Relaxed structures from a DFT study of a vacancy of Zn next to interstitial H in ZnO (P63mc)

They can include metastable forms and reference structures, such as a clean host or a free molecule. Learned potentials proposed many of the starting structures, and made any amorphous part.

A periodic cell (HO150Zn149, charge +1, net moment 2 μB), relaxed in HSE06:
300
Lattice="16.2469 0 0 -8.1234 14.0702 0 0 0 15.663" pbc="T T T"
Zn 3.342 1.929 0.05
Zn 6.524 1.892 -0.001
Zn 12.973 1.887 0
Zn -1.635 4.704 -0.001
Zn 1.624 4.703 0.001
Zn 4.882 4.707 -0.002
Zn -3.243 7.49 -0.001
Zn 9.744 7.479 0
Zn 8.118 10.234 0.046
Zn -1.614 10.313 0.001
Zn 4.864 10.314 0.004
Zn 0.018 13.132 -0.002
Zn -3.158 13.188 0.05
Zn 6.422 13.171 0.046
Zn -0.098 1.932 0.05
Zn -4.876 10.207 0.05
O -6.524 13.119 1.922
O -0.008 1.877 1.993
O 3.248 1.874 1.993
O 6.492 1.873 1.979
O 9.746 1.875 1.978
O 12.998 1.874 1.98
O -1.623 4.688 1.98
O 1.622 4.688 1.98
O 4.867 4.686 1.979
O 8.12 4.69 1.978
O 11.372 4.691 1.978
O -3.251 7.508 1.98
O -0.003 7.504 1.978
O 3.247 7.503 1.979
O 6.495 7.505 1.98
O 9.746 7.507 1.98
O -4.878 10.312 1.993
O -1.629 10.318 1.98
O 1.621 10.318 1.979
O 4.87 10.317 1.984
O 8.116 10.311 1.998
O -3.253 13.134 1.993
O -0.007 13.13 1.979
O 3.248 13.13 1.98
O 6.488 13.131 1.998
Zn 1.618 0.871 2.567
Zn 4.875 0.939 2.635
Zn 8.122 0.937 2.608
Zn 11.369 0.936 2.609
Zn 14.613 0.937 2.634
Zn 0.001 3.757 2.624
Zn 3.242 3.755 2.623
Zn 6.496 3.753 2.608
Zn 9.746 3.752 2.605
Zn 12.996 3.753 2.609
Zn -1.626 6.566 2.609
Zn 1.622 6.568 2.608
Zn 4.87 6.565 2.609
Zn 8.119 6.565 2.609
Zn 11.372 6.566 2.609
Zn -3.246 9.38 2.624
Zn -0.001 9.379 2.608
Zn 3.243 9.378 2.61
Zn 6.486 9.377 2.625
Zn 9.742 9.375 2.634
Zn -4.936 12.223 2.567
Zn -1.626 12.188 2.623
Zn 1.621 12.193 2.609
Zn 4.864 12.187 2.625
Zn 8.152 12.212 2.6
O 1.622 0.935 4.576
O 4.872 0.938 4.607
O 8.121 0.938 4.59
O 11.371 0.938 4.592
O 14.619 0.937 4.608
O -0.002 3.752 4.601
O 3.247 3.752 4.6
O 6.497 3.752 4.59
O 9.747 3.752 4.589
O 12.996 3.751 4.592
O -1.627 6.566 4.592
O 1.623 6.566 4.591
O 4.873 6.565 4.592
O 8.122 6.566 4.592
O 11.371 6.566 4.592
O -3.251 9.38 4.601
O -0.002 9.38 4.591
O 3.247 9.38 4.593
O 6.494 9.378 4.604
O 9.745 9.379 4.608
O -4.879 12.195 4.576
O -1.626 12.193 4.6
O 1.622 12.195 4.592
O 4.869 12.192 4.604
O 8.118 12.192 4.596
Zn 0.007 1.871 5.216
Zn 3.236 1.872 5.213
Zn 6.501 1.878 5.221
Zn 9.747 1.877 5.216
Zn 12.992 1.878 5.223
Zn -1.629 4.69 5.22
Zn 1.623 4.694 5.222
Zn 4.875 4.69 5.219
Zn 8.123 4.69 5.216
Zn 11.37 4.69 5.216
Zn -3.252 7.502 5.22
Zn -0.002 7.504 5.217
Zn 3.248 7.503 5.217
Zn 6.497 7.501 5.222
Zn 9.746 7.5 5.223
Zn -4.876 10.328 5.216
Zn -1.623 10.316 5.222
Zn 1.623 10.318 5.217
Zn 4.868 10.316 5.227
Zn 8.118 10.321 5.223
Zn -6.501 13.132 5.211
Zn -3.26 13.124 5.213
Zn -0.001 13.134 5.219
Zn 3.245 13.134 5.222
Zn 6.498 13.127 5.223
O -0.001 1.876 7.207
O 3.246 1.877 7.204
O 6.501 1.879 7.205
O 9.748 1.877 7.201
O 12.995 1.877 7.208
O -1.627 4.691 7.204
O 1.624 4.692 7.206
O 4.875 4.692 7.204
O 8.124 4.691 7.201
O 11.372 4.69 7.201
O -3.251 7.503 7.204
O -0.001 7.504 7.202
O 3.249 7.505 7.203
O 6.498 7.505 7.207
O 9.747 7.503 7.208
O -4.875 10.319 7.207
O -1.624 10.317 7.206
O 1.624 10.319 7.203
O 4.873 10.318 7.212
O 8.121 10.319 7.211
O -6.5 13.133 7.209
O -3.251 13.13 7.204
O 0.001 13.134 7.204
O 3.249 13.133 7.207
O 6.497 13.131 7.211
Zn 1.624 0.941 7.823
Zn 4.876 0.94 7.813
Zn 8.126 0.939 7.825
Zn 11.37 0.939 7.827
Zn 14.618 0.938 7.823
Zn -0.002 3.756 7.82
Zn 3.25 3.757 7.82
Zn 6.5 3.755 7.825
Zn 9.747 3.753 7.824
Zn 12.995 3.754 7.826
Zn -1.624 6.567 7.825
Zn 1.624 6.569 7.826
Zn 4.872 6.568 7.826
Zn 8.122 6.564 7.827
Zn 11.372 6.564 7.826
Zn -3.248 9.378 7.82
Zn 0.002 9.379 7.825
Zn 3.247 9.379 7.827
Zn 6.497 9.379 7.831
Zn 9.746 9.378 7.823
Zn -4.873 12.193 7.823
Zn -1.621 12.194 7.82
Zn 1.625 12.193 7.826
Zn 4.871 12.194 7.831
Zn 8.12 12.193 7.825
O 1.626 0.945 9.824
O 4.88 0.942 9.806
O 8.126 0.939 9.813
O 11.372 0.938 9.815
O 14.619 0.936 9.817
O -0.001 3.758 9.811
O 3.251 3.76 9.81
O 6.5 3.755 9.813
O 9.748 3.753 9.811
O 12.997 3.753 9.814
O -1.623 6.568 9.812
O 1.625 6.569 9.813
O 4.874 6.57 9.813
O 8.123 6.567 9.815
O 11.373 6.566 9.814
O -3.245 9.378 9.811
O 0.002 9.38 9.813
O 3.25 9.381 9.814
O 6.5 9.382 9.821
O 9.744 9.38 9.817
O -4.868 12.193 9.824
O -1.618 12.193 9.81
O 1.627 12.194 9.813
O 4.876 12.196 9.821
O 8.121 12.194 9.825
Zn -0.012 1.888 10.414
Zn 3.264 1.889 10.41
Zn 6.507 1.882 10.429
Zn 9.749 1.879 10.433
Zn 12.992 1.879 10.432
Zn -1.628 4.694 10.431
Zn 1.625 4.696 10.429
Zn 4.878 4.696 10.43
Zn 8.126 4.691 10.433
Zn 11.371 4.69 10.434
Zn -3.248 7.5 10.43
Zn 0.001 7.505 10.433
Zn 3.249 7.506 10.433
Zn 6.499 7.503 10.434
Zn 9.747 7.499 10.432
Zn -4.871 10.303 10.413
Zn -1.62 10.317 10.429
Zn 1.626 10.318 10.433
Zn 4.871 10.317 10.434
Zn 8.121 10.313 10.437
Zn -6.499 13.133 10.392
Zn -3.232 13.14 10.41
Zn 0.007 13.134 10.43
Zn 3.248 13.134 10.434
Zn 6.493 13.134 10.437
O -0.005 1.879 12.415
O 3.261 1.882 12.413
O 6.505 1.88 12.42
O 9.75 1.878 12.422
O 12.997 1.877 12.423
O -1.627 4.691 12.421
O 1.625 4.689 12.421
O 4.878 4.694 12.421
O 8.126 4.692 12.422
O 11.372 4.691 12.422
O -3.251 7.503 12.421
O 0 7.505 12.421
O 3.25 7.506 12.421
O 6.502 7.509 12.423
O 9.748 7.505 12.423
O -4.875 10.313 12.415
O -1.626 10.321 12.421
O 1.625 10.319 12.421
O 4.876 10.32 12.424
O 8.129 10.333 12.442
O -6.488 13.139 12.42
O -3.239 13.141 12.412
O 0.004 13.135 12.421
O 3.255 13.134 12.423
O 6.514 13.131 12.442
Zn 1.629 0.949 12.925
Zn -4.863 12.194 12.925
Zn 4.889 0.948 13.033
Zn 8.13 0.94 13.041
Zn 11.37 0.939 13.043
Zn 14.613 0.945 13.04
Zn -0.003 3.764 13.035
Zn 3.255 3.766 13.035
Zn 6.503 3.758 13.041
Zn 9.748 3.753 13.045
Zn 12.995 3.755 13.042
Zn -1.623 6.568 13.039
Zn 1.625 6.57 13.041
Zn 4.875 6.572 13.04
Zn 8.122 6.565 13.043
Zn 11.373 6.563 13.042
Zn -3.241 9.373 13.035
Zn 0.003 9.38 13.041
Zn 3.248 9.38 13.043
Zn 6.494 9.379 13.042
Zn 9.749 9.37 13.04
Zn -1.61 12.193 13.035
Zn 1.629 12.193 13.04
Zn 4.87 12.192 13.042
Zn 8.138 12.204 13.005
O 1.623 1.202 14.943
O -4.647 12.062 14.942
O 4.882 0.943 15.027
O 8.124 0.934 15.03
O 11.371 0.933 15.031
O 14.615 0.939 15.032
O -0.001 3.759 15.028
O 3.249 3.758 15.028
O 6.495 3.756 15.03
O 9.747 3.752 15.032
O 13 3.754 15.031
O -1.621 6.569 15.027
O 1.624 6.567 15.029
O 4.87 6.571 15.028
O 8.117 6.568 15.031
O 11.375 6.568 15.031
O -3.244 9.377 15.028
O -0.001 9.381 15.029
O 3.249 9.381 15.03
O 6.497 9.386 15.032
O 9.745 9.374 15.032
O -1.62 12.192 15.028
O 1.626 12.19 15.028
O 4.878 12.191 15.032
O 8.112 12.189 15.069
H 8.848 12.613 15.541
Zn 9.749 1.877 15.658
Zn 8.124 4.691 15.658
Zn 11.37 4.69 15.658
Zn 0.003 7.507 15.658
Zn 3.246 7.507 15.659
Zn 6.491 7.5 15.661
Zn 1.625 10.315 15.659
Zn 3.241 13.129 15.661

A periodic cell (HO150Zn149, net moment 1 μB), relaxed in HSE06:
300
Lattice="16.2469 0 0 -8.1234 14.0702 0 0 0 15.663" pbc="T T T"
Zn -0.012 1.879 0.014
Zn 3.243 1.875 0.026
Zn 6.509 1.881 0.018
Zn 9.751 1.88 0
Zn 12.993 1.88 0.001
Zn 1.62 4.688 0.001
Zn 4.873 4.688 0.001
Zn -1.637 10.312 0
Zn 8.128 10.314 -0.001
Zn -6.482 13.12 0.003
Zn 0.002 13.137 0.011
Zn 3.248 13.133 0
Zn 6.49 13.137 0.012
O -0.007 1.882 1.995
O 3.247 1.88 2.002
O 6.502 1.882 1.997
O 9.748 1.878 1.985
O 12.995 1.877 1.986
O -1.626 4.69 1.983
O 1.623 4.69 1.986
O 4.872 4.69 1.986
O 8.122 4.69 1.983
O 11.372 4.689 1.979
O -3.249 7.502 1.972
O 0.001 7.504 1.981
O 3.248 7.503 1.983
O 6.494 7.503 1.982
O 9.744 7.501 1.975
O -4.876 10.316 1.963
O -1.62 10.32 1.984
O 1.625 10.319 1.982
O 4.87 10.319 1.983
O 8.115 10.32 1.984
O -6.52 13.145 2.007
O -3.235 13.145 1.994
O 0.006 13.136 1.991
O 3.248 13.134 1.985
O 6.489 13.136 1.993
Zn 1.617 0.94 2.62
Zn 4.876 0.937 2.616
Zn 8.126 0.94 2.615
Zn 11.372 0.939 2.61
Zn 14.618 0.94 2.617
Zn -0.004 3.757 2.614
Zn 3.248 3.757 2.617
Zn 6.499 3.759 2.614
Zn 9.749 3.756 2.607
Zn 12.995 3.756 2.607
Zn -1.629 6.569 2.6
Zn 1.623 6.567 2.608
Zn 4.872 6.567 2.608
Zn 8.124 6.57 2.602
Zn 11.372 6.57 2.594
Zn -3.261 9.384 2.58
Zn -0.001 9.379 2.604
Zn 3.248 9.379 2.607
Zn 6.496 9.379 2.605
Zn 9.755 9.385 2.582
Zn -4.875 12.194 2.563
Zn -1.626 12.196 2.605
Zn 1.626 12.192 2.611
Zn 4.869 12.192 2.613
Zn 8.117 12.194 2.611
O 1.621 0.944 4.608
O 4.875 0.944 4.606
O 8.126 0.94 4.6
O 11.372 0.938 4.597
O 14.62 0.939 4.603
O -0.002 3.753 4.601
O 3.248 3.756 4.602
O 6.499 3.756 4.6
O 9.748 3.753 4.594
O 12.996 3.753 4.594
O -1.624 6.565 4.588
O 1.624 6.565 4.594
O 4.872 6.566 4.595
O 8.121 6.566 4.589
O 11.372 6.565 4.582
O -3.247 9.377 4.574
O 0.004 9.377 4.59
O 3.249 9.379 4.594
O 6.494 9.378 4.592
O 9.743 9.378 4.576
O -4.875 12.198 4.575
O -1.62 12.194 4.596
O 1.627 12.193 4.597
O 4.871 12.193 4.599
O 8.116 12.194 4.6
Zn -0.004 1.879 5.225
Zn 3.247 1.879 5.22
Zn 6.502 1.88 5.219
Zn 9.751 1.88 5.22
Zn 12.995 1.88 5.221
Zn -1.628 4.693 5.218
Zn 1.622 4.692 5.222
Zn 4.874 4.693 5.222
Zn 8.126 4.694 5.218
Zn 11.373 4.695 5.215
Zn -3.251 7.505 5.203
Zn -0.002 7.503 5.215
Zn 3.248 7.504 5.218
Zn 6.499 7.503 5.215
Zn 9.749 7.506 5.203
Zn -4.875 10.317 5.18
Zn -1.627 10.312 5.2
Zn 1.624 10.316 5.217
Zn 4.873 10.316 5.218
Zn 8.123 10.313 5.207
Zn -6.498 13.128 5.203
Zn -3.252 13.129 5.201
Zn 0.003 13.132 5.215
Zn 3.249 13.133 5.221
Zn 6.496 13.132 5.221
O -0.001 1.875 7.214
O 3.246 1.877 7.211
O 6.504 1.879 7.208
O 9.75 1.878 7.207
O 12.997 1.878 7.208
O -1.625 4.69 7.205
O 1.623 4.689 7.209
O 4.874 4.689 7.209
O 8.125 4.692 7.204
O 11.373 4.692 7.202
O -3.25 7.5 7.189
O -0.001 7.501 7.202
O 3.249 7.502 7.205
O 6.498 7.502 7.202
O 9.749 7.501 7.189
O -4.874 10.31 7.17
O -1.621 10.313 7.188
O 1.625 10.316 7.204
O 4.872 10.316 7.205
O 8.12 10.316 7.194
O -6.502 13.13 7.201
O -3.244 13.132 7.199
O 0.007 13.134 7.204
O 3.251 13.133 7.208
O 6.496 13.132 7.21
Zn 1.622 0.934 7.824
Zn 4.877 0.942 7.806
Zn 8.128 0.939 7.827
Zn 11.374 0.939 7.83
Zn 14.619 0.938 7.83
Zn -0.004 3.754 7.831
Zn 3.248 3.755 7.829
Zn 6.502 3.757 7.828
Zn 9.751 3.756 7.828
Zn 12.996 3.756 7.829
Zn -1.63 6.568 7.826
Zn 1.623 6.567 7.828
Zn 4.874 6.567 7.828
Zn 8.128 6.57 7.825
Zn 11.373 6.571 7.825
Zn -3.253 9.377 7.81
Zn -0.001 9.376 7.823
Zn 3.249 9.378 7.829
Zn 6.499 9.377 7.825
Zn 9.751 9.378 7.81
Zn -4.874 12.176 7.782
Zn -1.614 12.184 7.8
Zn 1.629 12.19 7.827
Zn 4.873 12.19 7.829
Zn 8.119 12.186 7.817
O 1.628 0.921 9.825
O 4.876 0.937 9.805
O 8.125 0.936 9.817
O 11.374 0.938 9.817
O 14.623 0.935 9.819
O -0.001 3.745 9.82
O 3.249 3.747 9.819
O 6.5 3.752 9.817
O 9.75 3.753 9.814
O 12.996 3.753 9.815
O -1.627 6.566 9.811
O 1.625 6.562 9.814
O 4.872 6.563 9.815
O 8.125 6.569 9.81
O 11.373 6.572 9.809
O -3.243 9.381 9.785
O 0.003 9.376 9.81
O 3.249 9.377 9.816
O 6.495 9.377 9.811
O 9.742 9.382 9.784
O -4.865 12.187 9.777
O -1.614 12.187 9.797
O 1.628 12.191 9.816
O 4.875 12.191 9.817
O 8.126 12.19 9.816
Zn -3.255 13.113 10.319
Zn -0.001 1.872 10.438
Zn 3.25 1.875 10.429
Zn 6.504 1.879 10.428
Zn 9.751 1.88 10.437
Zn 12.997 1.879 10.439
Zn -1.627 4.694 10.438
Zn 1.622 4.689 10.438
Zn 4.875 4.69 10.438
Zn 8.128 4.697 10.436
Zn 11.374 4.701 10.438
Zn -3.252 7.518 10.444
Zn -0.004 7.5 10.435
Zn 3.248 7.501 10.439
Zn 6.501 7.501 10.436
Zn 9.751 7.519 10.441
Zn -1.63 10.304 10.429
Zn 1.624 10.313 10.439
Zn 4.875 10.313 10.44
Zn 8.129 10.303 10.434
Zn -6.482 13.104 10.37
Zn 0.006 13.128 10.43
Zn 3.252 13.132 10.436
Zn 6.498 13.129 10.434
Zn -4.874 10.308 10.472
O -3.014 13.272 12.323
O 0.013 1.855 12.428
O 3.247 1.872 12.423
O 6.505 1.878 12.422
O 9.75 1.878 12.425
O 13.001 1.877 12.426
O -1.621 4.684 12.424
O 1.621 4.682 12.425
O 4.873 4.681 12.426
O 8.125 4.689 12.422
O 11.374 4.695 12.423
O -3.24 7.506 12.423
O 0.003 7.494 12.42
O 3.247 7.499 12.426
O 6.491 7.494 12.422
O 9.737 7.5 12.421
O -4.886 10.271 12.379
O -1.617 10.308 12.415
O 1.622 10.316 12.426
O 4.872 10.317 12.427
O 8.11 10.307 12.418
O -6.508 13.115 12.425
O 0.006 13.133 12.423
O 3.252 13.135 12.424
O 6.504 13.132 12.423
H -5.773 12.588 12.783
Zn 9.754 3.76 13.048
Zn 12.995 3.758 13.049
Zn -1.632 6.569 13.048
Zn 8.127 6.571 13.049
Zn 11.374 6.586 13.038
Zn -3.304 9.424 13.038
Zn -0.001 9.362 13.049
Zn 3.248 9.375 13.05
Zn 9.787 9.41 13.04
Zn 8.135 0.94 13.056
Zn 11.376 0.942 13.051
Zn 14.619 0.938 13.057
Zn 1.635 0.977 13.096
Zn 4.874 1.041 13.108
Zn -0.006 3.746 13.051
Zn 3.244 3.765 13.056
Zn 6.508 3.767 13.054
Zn 1.622 6.561 13.051
Zn 4.871 6.562 13.051
Zn 6.495 9.364 13.05
Zn -1.546 12.126 13.094
Zn 8.058 12.137 13.086
Zn 1.639 12.188 13.051
Zn 4.871 12.191 13.05
O 8.124 0.94 15.037
O 11.371 0.938 15.036
O 14.617 0.94 15.039
O -0.003 3.75 15.035
O 3.247 3.746 15.038
O 6.499 3.751 15.036
O 9.747 3.752 15.034
O 12.996 3.752 15.035
O -1.625 6.565 15.034
O 1.624 6.563 15.036
O 4.871 6.562 15.036
O 8.119 6.565 15.035
O 11.371 6.566 15.027
O -3.248 9.384 15.031
O -0.002 9.381 15.034
O 3.247 9.379 15.035
O 6.494 9.38 15.035
O 9.739 9.381 15.032
O -1.618 12.199 15.043
O 1.623 12.196 15.034
O 4.871 12.196 15.034
O 8.109 12.2 15.044
O 1.615 0.95 15.051
O 4.878 0.956 15.052
O -4.888 12.236 15.109
Zn -3.256 7.517 15.645
Zn 9.75 7.515 15.648
Zn -4.879 10.383 15.586
Zn -3.287 13.115 15.644
Zn -1.628 4.694 15.659
Zn 8.126 4.694 15.661
Zn 11.372 4.697 15.655
Zn -0.004 7.504 15.658
Zn 3.247 7.503 15.66
Zn 6.498 7.504 15.659
Zn 1.621 10.318 15.659
Zn 4.872 10.318 15.66

A periodic cell (HO150Zn149, charge -1), relaxed in HSE06:
300
Lattice="16.2469 0 0 -8.1234 14.0702 0 0 0 15.663" pbc="T T T"
Zn -0.007 1.88 0.011
Zn 3.255 1.871 0.003
Zn 12.994 1.878 0.003
Zn -1.627 4.692 -0.001
Zn 1.622 4.69 0
Zn 4.873 4.69 0
Zn 8.125 4.689 0
Zn 3.246 7.506 0.001
Zn 6.498 7.505 0
Zn 4.872 10.32 0
Zn 8.13 10.316 0.003
Zn -6.495 13.13 0.01
Zn 3.247 13.133 -0.001
Zn 6.492 13.136 0.012
O -0.009 1.885 1.995
O 3.243 1.884 1.99
O 6.504 1.885 1.982
O 9.751 1.878 1.983
O 12.996 1.877 1.99
O -1.626 4.688 1.987
O 1.621 4.693 1.988
O 4.872 4.694 1.988
O 8.124 4.69 1.987
O 11.373 4.687 1.983
O -3.248 7.494 1.974
O 0.001 7.502 1.983
O 3.247 7.505 1.989
O 6.494 7.504 1.988
O 9.742 7.495 1.982
O -4.879 10.295 1.978
O -1.62 10.315 1.972
O 1.627 10.318 1.983
O 4.87 10.32 1.988
O 8.113 10.319 1.99
O -3.232 13.148 1.978
O 0.009 13.135 1.974
O 3.25 13.134 1.987
O 6.486 13.136 1.995
O -6.535 13.153 2.019
Zn -4.873 12.193 2.517
Zn 1.621 0.946 2.618
Zn 4.876 0.936 2.589
Zn 8.122 0.937 2.597
Zn 11.37 0.938 2.611
Zn 14.62 0.939 2.618
Zn -0.003 3.758 2.617
Zn 3.248 3.755 2.61
Zn 6.498 3.753 2.607
Zn 9.748 3.752 2.608
Zn 12.996 3.754 2.611
Zn -1.627 6.568 2.603
Zn 1.622 6.568 2.611
Zn 4.871 6.567 2.612
Zn 8.122 6.566 2.607
Zn 11.373 6.568 2.598
Zn -3.254 9.381 2.578
Zn -0.004 9.382 2.598
Zn 3.246 9.381 2.611
Zn 6.495 9.38 2.611
Zn 9.751 9.379 2.589
Zn -1.628 12.198 2.578
Zn 1.621 12.195 2.603
Zn 4.868 12.193 2.617
Zn 8.114 12.193 2.618
O -4.877 12.196 4.546
O 1.621 0.947 4.607
O 4.874 0.948 4.583
O 8.126 0.94 4.586
O 11.372 0.938 4.599
O 14.619 0.939 4.606
O -0.002 3.754 4.604
O 3.248 3.758 4.597
O 6.498 3.756 4.594
O 9.748 3.752 4.596
O 12.997 3.752 4.599
O -1.623 6.564 4.591
O 1.624 6.566 4.598
O 4.871 6.567 4.599
O 8.12 6.564 4.594
O 11.372 6.563 4.586
O -3.245 9.374 4.573
O 0.005 9.377 4.586
O 3.248 9.38 4.598
O 6.492 9.378 4.597
O 9.739 9.375 4.583
O -1.617 12.193 4.573
O 1.627 12.194 4.591
O 4.871 12.195 4.604
O 8.114 12.193 4.607
Zn -0.002 1.878 5.229
Zn 3.253 1.878 5.214
Zn 6.499 1.875 5.209
Zn 9.745 1.876 5.22
Zn 12.994 1.878 5.226
Zn -1.627 4.694 5.224
Zn 1.624 4.692 5.225
Zn 4.875 4.69 5.221
Zn 8.123 4.69 5.22
Zn 11.371 4.693 5.221
Zn -3.251 7.507 5.207
Zn -0.003 7.506 5.218
Zn 3.247 7.505 5.223
Zn 6.499 7.503 5.221
Zn 9.749 7.504 5.209
Zn -4.873 10.324 5.17
Zn -1.627 10.319 5.196
Zn 1.621 10.32 5.218
Zn 4.872 10.318 5.225
Zn 8.124 10.314 5.214
Zn -6.489 13.126 5.194
Zn -3.254 13.128 5.17
Zn -0.004 13.132 5.207
Zn 3.245 13.132 5.224
Zn 6.496 13.132 5.229
O -0.001 1.877 7.216
O 3.248 1.879 7.199
O 6.503 1.878 7.193
O 9.748 1.876 7.206
O 12.996 1.876 7.212
O -1.625 4.69 7.21
O 1.624 4.691 7.211
O 4.874 4.69 7.207
O 8.124 4.69 7.205
O 11.372 4.69 7.206
O -3.25 7.5 7.191
O -0.001 7.504 7.204
O 3.248 7.505 7.209
O 6.498 7.503 7.207
O 9.749 7.499 7.193
O -4.872 10.313 7.158
O -1.622 10.316 7.179
O 1.624 10.319 7.204
O 4.873 10.318 7.211
O 8.12 10.318 7.199
O -6.498 13.131 7.19
O -3.244 13.133 7.158
O 0.003 13.135 7.191
O 3.249 13.132 7.21
O 6.497 13.132 7.216
Zn 1.631 0.934 7.821
Zn 4.877 0.927 7.811
Zn 8.119 0.934 7.832
Zn 11.369 0.938 7.836
Zn 14.621 0.938 7.837
Zn 3.251 3.75 7.832
Zn 6.5 3.747 7.831
Zn -0.001 3.754 7.837
Zn 9.747 3.752 7.833
Zn 12.995 3.755 7.835
Zn -1.63 6.572 7.833
Zn 1.621 6.569 7.834
Zn 4.874 6.566 7.833
Zn 8.128 6.568 7.831
Zn 11.374 6.571 7.832
Zn -3.252 9.384 7.81
Zn -0.008 9.385 7.828
Zn 3.245 9.382 7.834
Zn 6.501 9.379 7.832
Zn 9.759 9.382 7.811
Zn -4.857 12.184 7.789
Zn -1.63 12.194 7.809
Zn 1.617 12.196 7.833
Zn 4.872 12.193 7.837
Zn 8.13 12.191 7.821
O 1.629 0.928 9.818
O 4.872 0.944 9.78
O 8.121 0.935 9.814
O 11.373 0.938 9.821
O 14.624 0.937 9.824
O 0 3.748 9.824
O 3.248 3.753 9.817
O 6.499 3.751 9.814
O 9.75 3.751 9.818
O 12.997 3.751 9.821
O -1.627 6.566 9.816
O 1.623 6.566 9.819
O 4.873 6.567 9.818
O 8.125 6.566 9.814
O 11.375 6.569 9.814
O -3.24 9.379 9.779
O 0.001 9.379 9.81
O 3.249 9.381 9.819
O 6.497 9.38 9.817
O 9.742 9.379 9.781
O -4.859 12.185 9.761
O -1.619 12.186 9.779
O 1.624 12.196 9.816
O 4.878 12.195 9.824
O 8.134 12.195 9.818
Zn 0.007 1.871 10.441
Zn 3.267 1.869 10.435
Zn 6.486 1.863 10.446
Zn 9.74 1.873 10.445
Zn 12.996 1.877 10.446
Zn -1.626 4.695 10.444
Zn 1.627 4.69 10.445
Zn 4.878 4.687 10.441
Zn 8.122 4.69 10.442
Zn 11.371 4.698 10.445
Zn -0.006 7.509 10.443
Zn 3.248 7.505 10.443
Zn 6.503 7.502 10.441
Zn 9.753 7.521 10.446
Zn -1.636 10.325 10.437
Zn 1.618 10.32 10.443
Zn 4.875 10.316 10.445
Zn 8.138 10.307 10.435
Zn -6.457 13.108 10.363
Zn 3.244 13.131 10.445
Zn 6.507 13.128 10.441
Zn -3.253 7.526 10.451
Zn -4.867 10.328 10.472
Zn -3.254 13.121 10.472
Zn -0.021 13.123 10.451
O 0.017 1.856 12.43
O 3.254 1.893 12.42
O 6.512 1.906 12.424
O 9.751 1.874 12.429
O 13.005 1.871 12.432
O -1.618 4.681 12.43
O 1.625 4.689 12.431
O 4.874 4.698 12.427
O 8.124 4.69 12.426
O 11.375 4.688 12.429
O -3.235 7.494 12.428
O 0.005 7.502 12.427
O 3.248 7.505 12.429
O 6.492 7.5 12.427
O 9.729 7.477 12.424
O -4.901 10.199 12.367
O -1.618 10.314 12.417
O 1.629 10.314 12.427
O 4.875 10.318 12.431
O 8.111 10.306 12.42
O -6.486 13.124 12.418
O 0.016 13.125 12.428
O 3.261 13.13 12.43
O 6.524 13.127 12.43
O -3.159 13.215 12.367
H -5.686 12.662 12.729
Zn 4.882 0.91 13.045
Zn 8.109 0.926 13.039
Zn 9.747 3.752 13.048
Zn -1.626 6.57 13.05
Zn 11.375 6.584 13.039
Zn -3.293 9.433 13.032
Zn -0.013 9.387 13.048
Zn 9.776 9.387 13.045
Zn -1.693 12.205 13.032
Zn 1.621 12.193 13.05
Zn 11.371 0.937 13.051
Zn 14.628 0.935 13.059
Zn 1.66 0.984 13.083
Zn 0.003 3.745 13.052
Zn 3.257 3.758 13.055
Zn 6.5 3.757 13.055
Zn 12.997 3.754 13.051
Zn 1.622 6.567 13.054
Zn 4.87 6.568 13.055
Zn 8.12 6.562 13.055
Zn 3.247 9.382 13.054
Zn 6.497 9.37 13.055
Zn 8.101 12.14 13.083
Zn 4.881 12.195 13.052
O 8.127 0.942 15.032
O 11.375 0.938 15.039
O 14.618 0.94 15.043
O 1.612 0.952 15.044
O 4.876 0.962 15.039
O 12.998 3.75 15.039
O -0.002 3.751 15.038
O 3.246 3.756 15.041
O 6.498 3.761 15.043
O 9.748 3.752 15.037
O -1.622 6.561 15.038
O 1.624 6.566 15.041
O 4.87 6.568 15.042
O 8.115 6.562 15.043
O 11.371 6.561 15.032
O -3.248 9.373 15.031
O 0.002 9.379 15.036
O 3.249 9.381 15.041
O 6.494 9.381 15.042
O 9.729 9.366 15.039
O -1.618 12.196 15.031
O 1.631 12.194 15.038
O 4.873 12.196 15.038
O 8.105 12.198 15.045
O -4.908 12.213 15.214
Zn -3.253 7.513 15.644
Zn -1.639 10.326 15.64
Zn -4.881 10.356 15.595
Zn -3.285 13.119 15.595
Zn -0.01 13.131 15.644
Zn 6.499 1.875 15.653
Zn 9.745 1.875 15.656
Zn 11.372 4.693 15.656
Zn -0.005 7.508 15.657
Zn 9.749 7.504 15.653
Zn 1.619 10.32 15.657
